Relaxed crystal structures

FePd3C (R-3m), relaxed in r2SCAN:
{"group": "R-3m", "cell": {"a": 5.995, "c": 26.573}, "sites": [["Fe", "6c", 0, 0, 0.1289], ["Fe", "6c", 0, 0, 0.3691], ["Pd", "18h", 0.1562, 0.8438, 0.9533], ["Pd", "18h", 0.1643, 0.8357, 0.2072], ["C", "3a", 0, 0, 0], ["C", "3b", 0, 0, 0.5], ["C", "6c", 0, 0, 0.2571]]}

FeRh3C (Pm-3m), relaxed in r2SCAN:
{"group": "Pm-3m", "cell": {"a": 4}, "sites": [["Rh", "3c", 0, 0.5, 0.5], ["Fe", "1a", 0, 0, 0], ["C", "1b", 0.5, 0.5, 0.5]]}

MnCo3C (Pm-3m), relaxed in r2SCAN:
{"group": "Pm-3m", "cell": {"a": 3.749}, "sites": [["Co", "3c", 0, 0.5, 0.5], ["Mn", "1a", 0, 0, 0], ["C", "1b", 0.5, 0.5, 0.5]]}

Mn2Co6C (Pm-3m), relaxed in r2SCAN:
{"group": "Pm-3m", "cell": {"a": 7.335}, "sites": [["Mn", "8g", 0.2509, 0.2509, 0.2509], ["Co", "6e", 0.2507, 0, 0], ["Co", "6f", 0.2516, 0.5, 0.5], ["Co", "12h", 0.2591, 0.5, 0], ["C", "1a", 0, 0, 0], ["C", "3d", 0.5, 0, 0]]}

MnRh3C (Pm-3m), relaxed in r2SCAN:
{"group": "Pm-3m", "cell": {"a": 4.028}, "sites": [["Rh", "3c", 0, 0.5, 0.5], ["Mn", "1a", 0, 0, 0], ["C", "1b", 0.5, 0.5, 0.5]]}

Co4C (Pm-3m), relaxed in r2SCAN:
{"group": "Pm-3m", "cell": {"a": 3.709}, "sites": [["Co", "3c", 0, 0.5, 0.5], ["Co", "1a", 0, 0, 0], ["C", "1b", 0.5, 0.5, 0.5]]}
